Relaxed structures from a DFT study of the reaction PH3(g) → PH2* + H* (dissociative adsorption; PH2 goes to the Ga atom and H to the P atom) at the two atoms of one dimer (bare Ga and bare P) on clean GaP(001)-2×4 with mixed dimers

They can include metastable forms and reference structures, such as a clean host or a free molecule. Learned potentials proposed many of the starting structures, and made any amorphous part.

A slab (Ga50H27P51), relaxed in r2SCAN+rVV10 with the first 56 atoms held:
128
Lattice="15.3776 0 0 0 15.3776 0 0 0 25" pbc="T T F"
H 0.835 0 6
H 3.01 0 6
H 6.854 0 6
H 8.524 0 6
H 10.698 0 6
H 14.543 0 6
H 3.01 3.844 6
H 4.679 3.844 6
H 6.854 3.844 6
H 10.698 3.844 6
H 12.368 3.844 6
H 14.543 3.844 6
H 0.835 7.689 6
H 3.01 7.689 6
H 6.854 7.689 6
H 8.524 7.689 6
H 10.698 7.689 6
H 14.543 7.689 6
H 3.01 11.533 6
H 4.679 11.533 6
H 6.854 11.533 6
H 10.698 11.533 6
H 12.368 11.533 6
H 14.543 11.533 6
P 1.922 0 6.929
P 5.767 0 6.929
P 9.611 0 6.929
P 13.455 0 6.929
P 1.922 3.844 6.929
P 5.767 3.844 6.929
P 9.611 3.844 6.929
P 13.455 3.844 6.929
P 1.922 7.689 6.929
P 5.767 7.689 6.929
P 9.611 7.689 6.929
P 13.455 7.689 6.929
P 1.922 11.533 6.929
P 5.767 11.533 6.929
P 9.611 11.533 6.929
P 13.455 11.533 6.929
Ga 1.922 1.922 8.288
Ga 5.767 1.922 8.288
Ga 9.611 1.922 8.288
Ga 13.455 1.922 8.288
Ga 1.922 5.767 8.288
Ga 5.767 5.767 8.288
Ga 9.611 5.767 8.288
Ga 13.455 5.767 8.288
Ga 1.922 9.611 8.288
Ga 5.767 9.611 8.288
Ga 9.611 9.611 8.288
Ga 13.455 9.611 8.288
Ga 1.922 13.455 8.288
Ga 5.767 13.455 8.288
Ga 9.611 13.455 8.288
Ga 13.455 13.455 8.288
P 3.849 1.911 9.617
P 11.562 1.909 9.616
P 7.706 1.974 9.621
P 7.704 5.725 9.599
P 3.85 5.774 9.625
P 11.561 5.778 9.626
P 3.848 9.601 9.616
P 11.562 9.599 9.616
P 7.705 9.665 9.626
P 7.705 13.408 9.602
P 3.852 13.458 9.629
P 11.56 13.462 9.629
P 0.021 1.958 9.731
P 0.021 5.737 9.74
P 0.021 9.643 9.732
P 0.021 13.425 9.741
Ga 3.905 0.003 10.948
Ga 3.898 7.697 10.949
Ga 7.734 7.68 10.888
Ga 7.735 15.369 10.881
Ga 11.655 0.006 10.954
Ga 3.909 3.835 10.987
Ga 11.532 3.835 10.982
Ga 7.765 3.866 11.016
Ga 11.661 7.698 10.955
Ga 3.915 11.517 10.995
Ga 11.526 11.518 10.989
Ga 7.765 11.555 11.03
Ga 0.042 0.009 11.12
Ga 0.042 7.695 11.128
Ga 0.081 3.842 11.198
Ga 0.081 11.527 11.196
P 5.827 7.646 12.214
P 9.683 7.65 12.176
P 5.837 15.333 12.225
P 9.676 15.337 12.185
P 5.857 3.875 12.357
P 9.629 3.878 12.392
P 5.859 11.555 12.378
P 9.628 11.558 12.413
P 2.059 0.037 12.507
P 13.394 3.823 12.526
P 2.06 7.718 12.511
P 13.396 11.5 12.527
P 13.455 0.037 12.554
P 2.09 3.825 12.577
P 13.454 7.718 12.558
P 2.088 11.501 12.578
Ga 3.146 5.8 13.416
Ga 12.356 5.788 13.414
Ga 3.113 13.485 13.397
Ga 12.388 13.474 13.396
Ga 3.251 1.901 13.526
Ga 12.247 1.912 13.528
Ga 3.26 9.575 13.538
Ga 12.238 9.586 13.541
Ga 9.566 1.842 13.601
Ga 5.929 1.857 13.606
Ga 5.949 9.524 13.618
Ga 9.543 9.51 13.613
Ga 5.68 5.828 13.771
Ga 9.822 5.849 13.765
Ga 5.622 13.504 13.798
Ga 9.878 13.527 13.79
Ga 7.747 14.478 14.721
Ga 7.751 6.714 14.888
P 7.75 1.451 15.106
P 7.75 9.101 15.131
H 7.761 4.392 17.165
P 7.752 5.802 17.176
H 6.676 6.013 18.066
H 8.814 6.028 18.079

A slab (Ga50H27P51), relaxed in r2SCAN+rVV10 with the first 56 atoms held:
128
Lattice="15.3776 0 0 0 15.3776 0 0 0 25" pbc="T T F"
H 0.835 0 6
H 3.01 0 6
H 6.854 0 6
H 8.524 0 6
H 10.698 0 6
H 14.543 0 6
H 3.01 3.844 6
H 4.679 3.844 6
H 6.854 3.844 6
H 10.698 3.844 6
H 12.368 3.844 6
H 14.543 3.844 6
H 0.835 7.689 6
H 3.01 7.689 6
H 6.854 7.689 6
H 8.524 7.689 6
H 10.698 7.689 6
H 14.543 7.689 6
H 3.01 11.533 6
H 4.679 11.533 6
H 6.854 11.533 6
H 10.698 11.533 6
H 12.368 11.533 6
H 14.543 11.533 6
P 1.922 0 6.929
P 5.767 0 6.929
P 9.611 0 6.929
P 13.455 0 6.929
P 1.922 3.844 6.929
P 5.767 3.844 6.929
P 9.611 3.844 6.929
P 13.455 3.844 6.929
P 1.922 7.689 6.929
P 5.767 7.689 6.929
P 9.611 7.689 6.929
P 13.455 7.689 6.929
P 1.922 11.533 6.929
P 5.767 11.533 6.929
P 9.611 11.533 6.929
P 13.455 11.533 6.929
Ga 1.922 1.922 8.288
Ga 5.767 1.922 8.288
Ga 9.611 1.922 8.288
Ga 13.455 1.922 8.288
Ga 1.922 5.767 8.288
Ga 5.767 5.767 8.288
Ga 9.611 5.767 8.288
Ga 13.455 5.767 8.288
Ga 1.922 9.611 8.288
Ga 5.767 9.611 8.288
Ga 9.611 9.611 8.288
Ga 13.455 9.611 8.288
Ga 1.922 13.455 8.288
Ga 5.767 13.455 8.288
Ga 9.611 13.455 8.288
Ga 13.455 13.455 8.288
P 3.85 1.913 9.619
P 11.562 1.906 9.616
P 7.705 1.979 9.626
P 7.705 5.727 9.601
P 3.851 5.776 9.631
P 11.56 5.769 9.619
P 3.849 9.6 9.619
P 11.561 9.596 9.616
P 7.706 9.667 9.627
P 7.705 13.411 9.601
P 3.85 13.458 9.631
P 11.559 13.465 9.62
P 0.022 1.957 9.73
P 0.021 5.738 9.741
P 0.022 9.645 9.732
P 0.021 13.425 9.74
Ga 3.906 0.005 10.949
Ga 7.744 7.684 10.889
Ga 11.649 7.685 10.943
Ga 7.736 15.37 10.882
Ga 11.656 0.002 10.95
Ga 3.916 3.834 10.994
Ga 11.53 3.83 10.98
Ga 7.767 3.873 11.025
Ga 3.905 7.699 10.957
Ga 3.913 11.516 10.999
Ga 11.522 11.524 10.977
Ga 7.774 11.559 11.029
Ga 0.042 0.009 11.12
Ga 0.046 7.697 11.125
Ga 0.085 3.841 11.194
Ga 0.082 11.531 11.197
P 9.686 7.648 12.183
P 5.84 7.65 12.229
P 5.837 15.335 12.225
P 9.679 15.335 12.183
P 5.861 3.88 12.372
P 9.635 3.873 12.4
P 5.862 11.567 12.373
P 9.639 11.556 12.401
P 2.058 0.041 12.507
P 13.456 0.035 12.55
P 13.4 3.811 12.519
P 2.059 7.734 12.521
P 13.439 7.716 12.526
P 13.381 11.509 12.502
P 2.09 3.819 12.579
P 2.085 11.5 12.587
Ga 3.123 5.802 13.402
Ga 12.391 5.781 13.394
Ga 3.112 13.49 13.395
Ga 12.385 13.476 13.398
Ga 3.257 1.898 13.54
Ga 12.245 1.904 13.535
Ga 9.561 1.834 13.605
Ga 5.94 1.854 13.611
Ga 6.018 9.545 13.607
Ga 9.693 9.52 13.622
Ga 3.294 9.585 13.565
Ga 12.347 9.594 13.655
Ga 5.636 5.824 13.806
Ga 9.884 5.834 13.782
Ga 5.619 13.508 13.802
Ga 9.871 13.518 13.779
Ga 7.773 6.796 14.717
Ga 7.748 14.474 14.714
H 0.104 9.678 14.77
P 7.753 1.438 15.109
P 7.82 9.132 15.102
P 14.2 9.653 15.36
H 14.343 10.746 16.244
H 14.404 8.606 16.287
